Relaxed point defects in PtSn2HfPb2O12 (P2/c)

Each is one defect in a periodic cell, named by the atoms that it adds and removes. Nearby atoms may have rearranged, and its site needn't be the most stable one. Unless it was free, the lattice is the bulk crystal's, which may come from another functional.

Sn in place of one O atom (Hf8O95Pb16Pt8Sn17, charge +3, atomic moments summing to 0.9 μB), loosely relaxed in r2SCAN:
144
Lattice="9.6699 -5.7851 -0.0147 9.6699 5.7851 -0.0147 -0.5813 0 15.9308" pbc="T T T"
O 3.711 -0.524 0.293
O 8.555 -0.539 0.286
O 13.359 -0.542 0.333
O 18.217 -0.55 0.33
O 8.413 -3.503 0.435
O 13.228 -3.503 0.439
O 8.397 2.278 0.427
O 13.248 2.299 0.435
Sn 9.621 -4.83 1.336
Pb 7.247 -1.855 1.311
Pb 12.036 -1.876 1.329
Sn 9.624 0.949 1.304
Sn 4.794 0.952 1.304
Sn 14.448 0.956 1.313
Pb 7.199 3.919 1.306
Pb 12.069 3.938 1.31
O 6.122 -3.597 2.206
O 6.089 2.197 2.219
O 10.925 2.203 2.207
O 10.924 -3.588 2.272
O 0.986 -0.595 2.328
O 5.806 -0.609 2.258
O 10.626 -0.611 2.301
O 15.448 -0.619 2.267
O 18.131 0.549 3.038
O 8.341 -2.288 3.148
O 3.648 0.573 3.059
O 8.488 0.555 3.056
O 13.312 0.58 3.057
O 8.33 3.466 3.105
O 13.172 3.487 3.117
O 13.123 -2.292 3.182
Hf 7.134 -3.898 3.907
Pt 4.73 -0.905 3.913
Pt 14.39 -0.89 3.924
Hf 7.156 1.875 3.904
Hf 11.968 1.894 3.902
Pt 9.536 4.849 3.918
Hf 12.004 -3.934 3.95
Pt 9.557 -0.89 3.965
O 5.935 -2.314 4.707
O 5.863 3.44 4.747
O 10.694 -2.328 4.842
O 5.84 0.535 4.823
O 15.498 0.559 4.823
O 10.732 3.457 4.77
O 0.97 0.516 4.869
O 10.684 0.534 4.874
O 3.675 -0.637 5.576
O 13.418 -0.646 5.647
O 8.383 5.045 5.572
O 8.186 -3.598 5.702
O 8.531 -0.596 5.654
O 8.089 2.211 5.675
O 12.93 2.182 5.671
O 12.844 -3.635 5.798
Sn 9.357 -5.031 6.437
Pb 7.037 -1.801 6.491
Pb 11.851 -1.682 6.497
Sn 4.697 0.927 6.507
Sn 14.303 0.991 6.509
Sn 9.493 1.071 6.529
Pb 6.872 3.901 6.566
Pb 11.885 3.959 6.558
O 5.775 -3.347 7.292
O 5.732 2.322 7.521
O 10.645 2.398 7.51
O 0.853 -0.467 7.63
O 5.811 -0.514 7.627
O 10.565 -0.392 7.639
O 15.437 -0.394 7.68
O 3.51 0.357 8.062
O 8.245 0.726 8.174
O 8.486 -4.972 8.322
O 12.945 -2.16 8.279
O 13.218 0.644 8.283
O 8.375 -2.161 8.403
O 13.027 3.487 8.361
O 8.048 3.615 8.375
Pb 12.134 -4.007 9.14
Pb 6.449 -4.004 9.229
Sn 4.539 -0.942 9.265
Sn 14.127 -0.935 9.3
Sn 9.298 -0.56 9.287
Pb 6.905 1.934 9.327
Pb 11.83 1.929 9.284
Sn 9.34 4.777 9.32
Sn 9.4 -3.517 9.487
O 5.822 -2.129 10.218
O 10.462 -1.984 10.249
O 5.344 0.741 10.167
O 5.753 3.583 10.205
O 10.709 3.642 10.188
O 10.314 0.827 10.291
O 10.258 -5.153 10.359
O 15.134 0.429 10.467
O 3.292 -0.551 10.972
O 12.891 -0.584 11.034
O 17.816 -0.648 11.029
O 8.079 -0.482 11.004
O 8.102 -3.559 11.05
O 12.87 -3.468 11.093
O 8.021 2.335 11.129
O 12.884 2.299 11.133
Pt 4.38 0.885 11.922
Pt 9.198 -5.016 12.03
Hf 11.64 -1.917 11.983
Hf 6.809 -1.848 11.975
Pt 13.998 0.838 11.996
Pt 9.214 0.926 11.969
Hf 6.749 3.912 11.977
Hf 11.685 3.899 11.967
O 5.649 -3.546 12.715
O 5.597 2.275 12.746
O 10.429 -3.563 12.759
O 5.462 -0.587 12.811
O 10.301 -0.57 12.838
O 10.445 2.309 12.768
O 0.617 -0.644 12.928
O 15.065 -0.62 12.889
O 7.845 -2.241 13.649
O 17.752 0.522 13.646
O 3.306 0.578 13.584
O 8.111 0.556 13.584
O 12.625 -2.22 13.69
O 12.925 0.584 13.656
O 7.798 3.552 13.676
O 12.686 3.561 13.674
Pb 6.679 -3.955 14.584
Pb 11.526 -3.986 14.583
Sn 4.311 -0.966 14.575
Sn 9.152 -0.983 14.566
Sn 13.934 -0.986 14.616
Pb 6.696 1.828 14.563
Pb 11.518 1.843 14.587
Sn 9.106 4.768 14.628
O 5.529 -2.3 15.445
O 10.34 -2.333 15.461
O 5.487 3.45 15.467
O 10.34 3.455 15.487
O 0.529 0.493 15.63
O 5.378 0.512 15.582
O 10.205 0.504 15.589
O 15.035 0.503 15.599
